Relaxed structures from a DFT study of the bcc Mo(110) / 4 atomic planes of rock-salt ZrN(001) / bcc Mo(110) junction

They can include metastable forms and reference structures, such as a clean host or a free molecule. Learned potentials proposed many of the starting structures, and made any amorphous part.

The stack (Mo60N16Zr16), relaxed in r2SCAN under constraints:
92
Lattice="4.4992 0 0 0 9.3588 0 0 0 43" pbc="T T F"
Mo 2.25 0 6.5
Mo 0 1.56 6.5
Mo 2.25 3.12 6.5
Mo 0 4.679 6.5
Mo 2.25 6.239 6.5
Mo 0 7.799 6.5
Mo 0 0 8.725
Mo 2.25 1.56 8.725
Mo 0 3.12 8.725
Mo 2.25 4.679 8.725
Mo 0 6.239 8.725
Mo 2.25 7.799 8.725
Mo 0 1.56 10.907
Mo 2.25 3.141 10.93
Mo 2.25 9.338 10.93
Mo 0 4.706 10.985
Mo 2.25 6.239 11.007
Mo 0 7.772 10.985
Mo 2.249 1.56 13.035
Mo 4.498 3.178 13.092
Mo 0.001 9.301 13.092
Mo 2.249 4.696 13.286
Mo 2.25 7.782 13.286
Mo 0 6.239 13.388
Mo 0 1.56 15.001
Mo 2.249 0.104 15.251
Mo 2.25 3.016 15.251
Mo 0.001 4.493 15.631
Mo 4.498 7.985 15.63
Mo 2.25 6.24 15.747
Zr 0 1.56 17.665
Zr 2.249 3.935 17.895
Zr 0 6.24 17.944
Zr 2.249 8.544 17.895
N 0 3.943 17.955
N 2.249 6.24 17.967
N 0 8.537 17.955
N 2.249 1.561 18.065
N 0 1.56 20.19
Zr 2.249 1.56 20.176
Zr 0 3.87 20.209
N 2.25 3.891 20.225
N 0 6.24 20.245
Zr 2.249 6.24 20.219
Zr 0 8.61 20.209
N 2.249 8.589 20.225
N 0 3.891 22.539
Zr 0 6.24 22.544
N 2.249 6.24 22.518
N 0 8.589 22.539
Zr 0 1.56 22.587
N 2.249 1.56 22.574
Zr 2.249 3.87 22.555
Zr 2.25 8.61 22.554
N 0 1.561 24.698
N 2.25 3.943 24.809
N 0 6.24 24.796
Zr 2.25 6.24 24.82
N 2.25 8.537 24.809
Zr 0 3.935 24.869
Zr 0 8.544 24.869
Zr 2.25 1.56 25.099
Mo 0 6.24 27.016
Mo 2.251 4.493 27.132
Mo 2.248 7.986 27.133
Mo 4.499 0.104 27.513
Mo 0.001 3.017 27.513
Mo 2.25 1.56 27.763
Mo 2.25 6.239 29.375
Mo 0 4.696 29.477
Mo 0 7.782 29.477
Mo 0 1.56 29.728
Mo 2.249 3.178 29.671
Mo 2.25 9.301 29.671
Mo 0 3.141 31.832
Mo 2.25 4.706 31.778
Mo 0 6.239 31.756
Mo 2.249 7.772 31.778
Mo 0 9.338 31.832
Mo 2.25 1.56 31.855
Mo 2.25 0 34.036
Mo 0 1.56 34.036
Mo 2.25 3.12 34.036
Mo 0 4.679 34.036
Mo 2.25 6.239 34.036
Mo 0 7.799 34.036
Mo 0 0 36.261
Mo 2.25 1.56 36.261
Mo 0 3.12 36.261
Mo 2.25 4.679 36.261
Mo 0 6.239 36.261
Mo 2.25 7.799 36.261

The stack (Mo60N16Zr16), relaxed in r2SCAN under constraints:
92
Lattice="4.4992 0 0 0 9.3588 0 0 0 43" pbc="T T F"
Mo 2.25 0 6.5
Mo 0 1.56 6.5
Mo 2.25 3.12 6.5
Mo 0 4.679 6.5
Mo 2.25 6.239 6.5
Mo 0 7.799 6.5
Mo 0 0 8.725
Mo 2.25 1.56 8.725
Mo 0 3.12 8.725
Mo 2.25 4.679 8.725
Mo 0 6.239 8.725
Mo 2.25 7.799 8.725
Mo 0 4.658 10.928
Mo 2.25 6.239 10.907
Mo 0 7.82 10.927
Mo 2.25 0.027 10.984
Mo 0 1.56 11.005
Mo 2.25 3.092 10.985
Mo 0 6.239 13.035
Mo 2.251 4.621 13.09
Mo 2.249 7.857 13.088
Mo 0 0.016 13.283
Mo 0.001 3.103 13.286
Mo 2.25 1.56 13.386
Mo 2.25 6.238 15.003
Mo 0.001 7.696 15.243
Mo 0 4.779 15.251
Mo 2.248 3.308 15.635
Mo 2.251 9.169 15.629
Mo 0 1.559 15.741
Zr 2.25 6.223 17.663
Zr 2.25 1.559 17.943
Zr 0.001 3.865 17.894
Zr 0.001 8.6 17.88
N 2.25 8.615 17.939
N 0.001 1.554 17.966
N 2.25 3.855 17.956
N 0 6.23 18.084
Zr 0 1.545 20.213
N 2.25 1.552 20.243
N 0 3.903 20.232
Zr 2.25 3.912 20.212
Zr 0 6.243 20.201
N 2.25 6.236 20.232
N 0 8.566 20.203
Zr 2.25 8.556 20.177
N 0 1.547 22.533
N 2.249 3.897 22.521
N 2.249 8.573 22.532
Zr 2.249 1.538 22.553
Zr 0 3.905 22.551
N 0 6.243 22.561
Zr 2.249 6.253 22.588
Zr 0 8.566 22.564
N 4.498 8.578 24.68
N 2.249 1.594 24.808
N 0 3.896 24.799
Zr 2.249 3.89 24.821
N 2.249 6.193 24.826
Zr 0 1.584 24.871
Zr 4.499 6.209 24.884
Zr 2.249 8.586 25.101
Mo 0 3.892 27.024
Mo 2.251 2.143 27.131
Mo 2.248 5.64 27.135
Mo 0 0.671 27.513
Mo 4.498 7.113 27.521
Mo 2.249 8.571 27.762
Mo 2.249 3.89 29.379
Mo 4.499 2.347 29.48
Mo 0 5.434 29.482
Mo 2.248 0.83 29.674
Mo 2.25 6.952 29.677
Mo 0 8.57 29.729
Mo 0 0.793 31.838
Mo 2.249 2.358 31.781
Mo 0 3.891 31.76
Mo 2.249 5.424 31.782
Mo 0 6.989 31.838
Mo 2.249 8.571 31.858
Mo 2.249 0.771 34.041
Mo 0 2.331 34.041
Mo 2.249 3.891 34.041
Mo 0 5.451 34.041
Mo 2.249 7.01 34.041
Mo 0 8.57 34.041
Mo 0 0.771 36.266
Mo 2.249 2.331 36.266
Mo 0 3.891 36.266
Mo 2.249 5.451 36.266
Mo 0 7.01 36.266
Mo 2.249 8.57 36.266

The stack (Mo59N16Zr16), relaxed in r2SCAN under constraints:
91
Lattice="4.4992 0 0 0 9.3588 0 0 0 43" pbc="T T F"
Mo 2.25 0 6.5
Mo 0 1.56 6.5
Mo 2.25 3.12 6.5
Mo 0 4.679 6.5
Mo 2.25 6.239 6.5
Mo 0 7.799 6.5
Mo 0 0 8.725
Mo 2.25 1.56 8.725
Mo 0 3.12 8.725
Mo 2.25 4.679 8.725
Mo 0 6.239 8.725
Mo 2.25 7.799 8.725
Mo 0 4.662 10.913
Mo 2.25 6.239 10.929
Mo 0 7.817 10.913
Mo 2.25 0.007 10.979
Mo 0 1.56 10.988
Mo 2.249 3.113 10.979
Mo 0 6.239 13.032
Mo 4.499 0.012 13.196
Mo 0.001 3.108 13.196
Mo 2.252 4.663 13.164
Mo 2.247 7.816 13.164
Mo 2.25 1.56 13.262
Mo 0 4.964 15.193
Mo 0.001 7.515 15.193
Mo 2.248 3.335 15.434
Mo 2.252 9.143 15.434
Mo 0 1.56 15.511
Zr 2.25 6.239 17.109
N 0 6.239 17.29
Zr 4.498 3.837 17.604
N 2.249 3.856 17.607
Zr 0.001 8.641 17.604
N 2.251 8.622 17.607
N 0 1.56 17.681
Zr 2.25 1.56 17.66
Zr 0 6.239 19.698
N 2.25 6.239 19.712
Zr 2.249 3.953 19.818
Zr 2.25 8.526 19.818
Zr 0 1.56 19.892
N 2.25 1.56 19.93
N 0 3.911 19.872
N 0 8.568 19.872
N 0 6.239 22.091
N 0 1.56 22.17
Zr 2.25 1.56 22.194
N 2.249 3.916 22.151
Zr 0 3.959 22.163
Zr 2.25 6.239 22.18
Zr 0 8.519 22.163
N 2.25 8.563 22.151
N 2.25 6.239 24.268
N 2.25 1.56 24.436
N 0 3.869 24.411
N 0 8.61 24.411
Zr 0 1.56 24.459
Zr 2.249 3.869 24.496
Zr 2.25 8.609 24.496
Zr 0 6.239 24.747
Mo 2.25 1.56 26.644
Mo 0 3.296 26.783
Mo 0 9.182 26.782
Mo 2.249 4.775 27.141
Mo 2.25 7.702 27.141
Mo 0 6.239 27.383
Mo 0 1.559 29.01
Mo 2.249 0.015 29.115
Mo 2.25 3.104 29.115
Mo 0.001 4.62 29.299
Mo 4.498 7.857 29.299
Mo 2.25 6.239 29.36
Mo 0 0.026 31.41
Mo 2.25 1.559 31.389
Mo 0 3.093 31.41
Mo 2.25 4.658 31.464
Mo 0 6.239 31.486
Mo 2.25 7.819 31.464
Mo 2.25 -0.001 33.669
Mo 0 1.559 33.669
Mo 2.25 3.119 33.669
Mo 0 4.679 33.669
Mo 2.25 6.239 33.669
Mo 0 7.798 33.669
Mo 0 -0.001 35.895
Mo 2.25 1.559 35.895
Mo 0 3.119 35.895
Mo 2.25 4.679 35.895
Mo 0 6.239 35.895
Mo 2.25 7.798 35.895

The stack (Mo59N16Zr16), relaxed in r2SCAN under constraints:
91
Lattice="4.4992 0 0 0 9.3588 0 0 0 43" pbc="T T F"
Mo 2.25 0 6.5
Mo 0 1.56 6.5
Mo 2.25 3.12 6.5
Mo 0 4.679 6.5
Mo 2.25 6.239 6.5
Mo 0 7.799 6.5
Mo 0 0 8.725
Mo 2.25 1.56 8.725
Mo 0 3.12 8.725
Mo 2.25 4.679 8.725
Mo 0 6.239 8.725
Mo 2.25 7.799 8.725
Mo 0 4.659 10.929
Mo 2.25 6.239 10.906
Mo 0 7.82 10.929
Mo 2.25 0.027 10.984
Mo 0 1.56 11.005
Mo 2.25 3.093 10.984
Mo 0 6.239 13.035
Mo 2.251 4.621 13.092
Mo 2.249 7.858 13.092
Mo 0 0.017 13.283
Mo 0 3.103 13.283
Mo 2.25 1.56 13.39
Mo 2.25 6.239 14.999
Mo 0 4.782 15.25
Mo 0.001 7.697 15.25
Mo 2.249 3.303 15.623
Mo 2.251 9.175 15.623
Mo 0 1.56 15.748
Zr 2.25 6.239 17.665
Zr 2.25 1.56 17.934
Zr 0 3.867 17.88
Zr 0 8.612 17.88
N 0 1.56 17.968
N 2.25 3.856 17.955
N 2.249 8.623 17.955
N 0.001 6.239 18.056
Zr 0 1.56 20.202
N 0 3.898 20.22
Zr 2.25 3.888 20.201
Zr 0 6.239 20.171
N 2.25 6.239 20.186
N 0 8.581 20.22
Zr 2.25 8.591 20.201
N 2.25 1.56 20.262
Zr 0.001 3.863 22.547
N 2.25 3.891 22.496
N 0 6.239 22.464
Zr 2.25 6.239 22.506
N 2.249 8.588 22.496
Zr 4.499 8.616 22.547
N 0 1.56 22.596
Zr 2.25 1.56 22.619
Zr 0 6.239 24.726
N 2.25 6.239 24.703
N 0 3.936 24.757
Zr 2.25 3.952 24.766
Zr 2.249 8.527 24.766
N 4.499 8.542 24.757
N 2.249 1.56 25.054
Zr 0 1.56 25.277
Mo 0.002 4.457 26.939
Mo 2.25 6.239 26.866
Mo 4.497 8.022 26.939
Mo 2.249 0.287 27.176
Mo 2.25 2.833 27.176
Mo 0 6.239 29.108
Mo 4.497 3.136 29.208
Mo 2.249 4.691 29.177
Mo 2.25 7.788 29.177
Mo 0.002 9.342 29.208
Mo 2.25 1.56 29.342
Mo 0 1.56 31.445
Mo 0.001 4.686 31.394
Mo 2.25 6.239 31.385
Mo 4.498 7.793 31.394
Mo 2.249 3.138 31.461
Mo 2.25 9.341 31.461
Mo 0 0 33.649
Mo 2.249 1.56 33.649
Mo 0 3.12 33.649
Mo 2.249 4.68 33.649
Mo 0 6.239 33.649
Mo 2.249 7.799 33.649
Mo 2.249 0 35.874
Mo 0 1.56 35.874
Mo 2.249 3.12 35.874
Mo 0 4.68 35.874
Mo 2.249 6.239 35.874
Mo 0 7.799 35.874

The stack (Mo58N16Zr16), relaxed in r2SCAN under constraints:
90
Lattice="4.4992 0 0 0 9.3588 0 0 0 43" pbc="T T F"
Mo 2.25 0 6.5
Mo 0 1.56 6.5
Mo 2.25 3.12 6.5
Mo 0 4.679 6.5
Mo 2.25 6.239 6.5
Mo 0 7.799 6.5
Mo 0 0 8.725
Mo 2.25 1.56 8.725
Mo 0 3.12 8.725
Mo 2.25 4.679 8.725
Mo 0 6.239 8.725
Mo 2.25 7.799 8.725
Mo 0 4.662 10.915
Mo 2.25 6.239 10.928
Mo 0 7.816 10.915
Mo 2.25 0.006 10.979
Mo 0 1.56 10.989
Mo 2.249 3.113 10.979
Mo 0 6.239 13.033
Mo 4.498 0.013 13.198
Mo 0.001 3.107 13.198
Mo 2.252 4.661 13.166
Mo 2.247 7.817 13.166
Mo 2.25 1.56 13.263
Mo 0 4.968 15.196
Mo 0 7.51 15.196
Mo 2.248 3.332 15.436
Mo 2.251 9.146 15.437
Mo 0 1.56 15.519
Zr 2.249 6.239 17.143
N 0 6.239 17.294
Zr 4.498 3.835 17.597
N 2.249 3.853 17.612
Zr 0.001 8.644 17.597
N 2.25 8.625 17.612
N 0 1.56 17.694
Zr 2.249 1.56 17.664
Zr 0 6.239 19.708
N 2.249 6.239 19.711
Zr 2.249 3.914 19.823
Zr 2.25 8.565 19.823
Zr 0 1.56 19.894
N 4.499 3.903 19.866
N 0 8.576 19.866
N 2.249 1.56 19.956
N 0 6.239 22.024
N 2.25 3.897 22.113
Zr 2.249 6.239 22.085
N 2.249 8.582 22.113
Zr 0 3.885 22.157
Zr 4.499 8.593 22.157
N 0 1.56 22.268
Zr 2.25 1.56 22.272
Zr 0 6.239 24.316
N 2.25 6.239 24.286
N 0.001 3.946 24.368
Zr 2.251 3.964 24.382
Zr 2.249 8.514 24.382
N 4.498 8.533 24.368
N 2.25 1.56 24.685
Zr 0 1.56 24.837
Mo 0.002 4.467 26.543
Mo 2.25 6.24 26.46
Mo 4.497 8.012 26.543
Mo 2.249 0.289 26.783
Mo 2.25 2.831 26.783
Mo 0 6.24 28.715
Mo 4.497 3.138 28.813
Mo 2.249 4.692 28.78
Mo 2.25 7.787 28.78
Mo 0.002 9.341 28.813
Mo 2.25 1.56 28.946
Mo 0 1.56 31.05
Mo 0.001 4.686 30.998
Mo 2.25 6.24 30.988
Mo 4.498 7.793 30.998
Mo 2.249 3.137 31.063
Mo 2.25 9.342 31.063
Mo 0 0.001 33.252
Mo 2.25 1.56 33.252
Mo 0 3.12 33.252
Mo 2.25 4.68 33.252
Mo 0 6.24 33.252
Mo 2.25 7.8 33.252
Mo 2.25 0.001 35.477
Mo 0 1.56 35.477
Mo 2.25 3.12 35.477
Mo 0 4.68 35.477
Mo 2.25 6.24 35.477
Mo 0 7.8 35.477

The stack (Mo58N16Zr16), relaxed in r2SCAN under constraints:
90
Lattice="4.4992 0 0 0 9.3588 0 0 0 43" pbc="T T F"
Mo 2.25 0 6.5
Mo 0 1.56 6.5
Mo 2.25 3.12 6.5
Mo 0 4.679 6.5
Mo 2.25 6.239 6.5
Mo 0 7.799 6.5
Mo 0 0 8.725
Mo 2.25 1.56 8.725
Mo 0 3.12 8.725
Mo 2.25 4.679 8.725
Mo 0 6.239 8.725
Mo 2.25 7.799 8.725
Mo 2.249 3.111 10.944
Mo 0 4.678 10.926
Mo 2.249 6.24 10.926
Mo 0 7.808 10.943
Mo 0 1.564 10.976
Mo 2.25 9.354 10.976
Mo 2.251 4.666 13.118
Mo 4.498 6.252 13.119
Mo 0 0.025 13.191
Mo 2.249 1.533 13.191
Mo 0.004 3.182 13.18
Mo 2.245 7.735 13.18
Mo 2.253 3.39 15.26
Mo 4.495 7.524 15.261
Mo 4.495 1.751 15.368
Mo 2.254 9.165 15.371
Zr 0 4.265 17.24
N 2.25 4.283 17.221
N 0 6.631 17.228
Zr 2.249 6.655 17.264
N 0.001 1.928 17.517
Zr 2.249 1.901 17.495
Zr 0.001 9.014 17.492
N 2.249 8.99 17.518
Zr 2.25 4.298 19.547
N 0 4.298 19.565
N 2.248 6.621 19.579
Zr 4.498 6.615 19.565
Zr 4.499 1.985 19.699
Zr 2.249 8.945 19.704
N 2.249 1.958 19.76
N 0 8.964 19.757
N 2.249 4.296 21.938
Zr 2.249 6.582 21.933
N 4.499 6.623 21.949
Zr 2.248 2.002 22.034
N 4.498 1.959 22.009
Zr 0 4.32 21.965
Zr 4.498 8.941 22.025
N 2.249 8.966 22.001
N 0 4.291 24.072
N 2.251 6.63 24.106
Zr 0.001 1.942 24.334
N 2.251 1.921 24.28
Zr 2.251 8.947 24.307
N 0.001 8.983 24.27
Zr 0.001 6.667 24.358
Zr 2.25 4.323 24.535
Mo 2.25 1.503 26.55
Mo 0 9.062 26.491
Mo 2.251 7.432 26.788
Mo 0 2.974 26.968
Mo 0.001 5.916 27.023
Mo 2.25 4.45 27.203
Mo 0 1.313 28.943
Mo 2.251 9.12 28.877
Mo 0.001 7.581 29.024
Mo 2.251 2.838 29.141
Mo 0 4.443 29.208
Mo 2.249 6.048 29.16
Mo 0.001 9.13 31.247
Mo 2.25 1.305 31.261
Mo 0 2.866 31.315
Mo 2.25 4.443 31.341
Mo 0 6.021 31.321
Mo 2.25 7.59 31.281
Mo 0.001 1.326 33.526
Mo 2.25 2.886 33.526
Mo 0.001 4.445 33.526
Mo 2.25 6.005 33.526
Mo 0.001 7.565 33.526
Mo 2.25 9.125 33.526
Mo 2.25 1.326 35.751
Mo 0.001 2.886 35.751
Mo 2.25 4.445 35.751
Mo 0.001 6.005 35.751
Mo 2.25 7.565 35.751
Mo 0.001 9.125 35.751

One of the parted halves (Mo30N16Zr16), relaxed in r2SCAN with the first 12 atoms held:
62
Lattice="4.4992 0 0 0 9.3588 0 0 0 43" pbc="T T F"
Mo 2.25 0 6.5
Mo 0 1.56 6.5
Mo 2.25 3.12 6.5
Mo 0 4.679 6.5
Mo 2.25 6.239 6.5
Mo 0 7.799 6.5
Mo 0 0 8.725
Mo 2.25 1.56 8.725
Mo 0 3.12 8.725
Mo 2.25 4.679 8.725
Mo 0 6.239 8.725
Mo 2.25 7.799 8.725
Mo 0 1.56 10.909
Mo 2.25 3.141 10.932
Mo 2.251 9.338 10.932
Mo 0.001 4.706 10.984
Mo 2.25 6.239 11.003
Mo 0 7.773 10.984
Mo 2.25 1.56 13.04
Mo 0 3.173 13.098
Mo 0.002 9.305 13.099
Mo 2.251 4.697 13.28
Mo 2.251 7.782 13.279
Mo 0.002 6.239 13.374
Mo 0 1.561 15.016
Mo 2.25 0.103 15.246
Mo 2.252 3.019 15.246
Mo 0.004 4.51 15.613
Mo 0.003 7.97 15.611
Mo 2.253 6.24 15.735
Zr 0.008 1.564 17.702
Zr 2.258 3.936 17.872
Zr 0.008 6.242 17.921
Zr 2.258 8.548 17.872
N 0.008 3.947 17.991
N 2.258 6.242 18.002
N 0.008 8.538 17.99
N 2.258 1.565 18.104
N 0.009 1.563 20.17
Zr 2.258 1.564 20.24
N 2.259 3.9 20.19
N 0.009 6.243 20.209
N 2.258 8.586 20.19
Zr 0.009 3.878 20.252
Zr 2.258 6.242 20.264
Zr 0.009 8.608 20.252
Zr 0.009 1.563 22.549
N 0.009 3.904 22.541
Zr 2.258 3.896 22.531
Zr 0.009 6.244 22.531
N 2.259 6.243 22.534
N 0.01 8.582 22.54
Zr 2.259 8.59 22.531
N 2.259 1.563 22.567
Zr 2.259 1.564 24.725
Zr 0.009 3.905 24.706
Zr 2.259 6.243 24.701
Zr 0.009 8.581 24.706
N 0.009 1.564 24.9
N 2.259 3.902 24.886
N 0.009 6.243 24.887
N 2.259 8.584 24.886

One of the parted halves (Mo30), relaxed in r2SCAN with the first 12 atoms held:
30
Lattice="4.4992 0 0 0 9.3588 0 0 0 43" pbc="T T F"
Mo 2.25 0 34.036
Mo 0 1.56 34.036
Mo 2.25 3.12 34.036
Mo 0 4.679 34.036
Mo 2.25 6.239 34.036
Mo 0 7.799 34.036
Mo 0 0 36.261
Mo 2.25 1.56 36.261
Mo 0 3.12 36.261
Mo 2.25 4.679 36.261
Mo 0 6.239 36.261
Mo 2.25 7.799 36.261
Mo 0 0.002 27.454
Mo 2.25 1.56 27.455
Mo 0 3.121 27.455
Mo 2.25 4.68 27.454
Mo 0.001 6.241 27.455
Mo 2.249 7.8 27.454
Mo 2.249 0.001 29.566
Mo 0.001 1.562 29.566
Mo 2.249 3.121 29.566
Mo 0 4.681 29.566
Mo 2.25 6.24 29.566
Mo 0 7.801 29.566
Mo 0 0.001 31.808
Mo 2.25 1.559 31.807
Mo 0 3.121 31.808
Mo 2.25 4.679 31.807
Mo 0 6.241 31.807
Mo 2.25 7.799 31.807
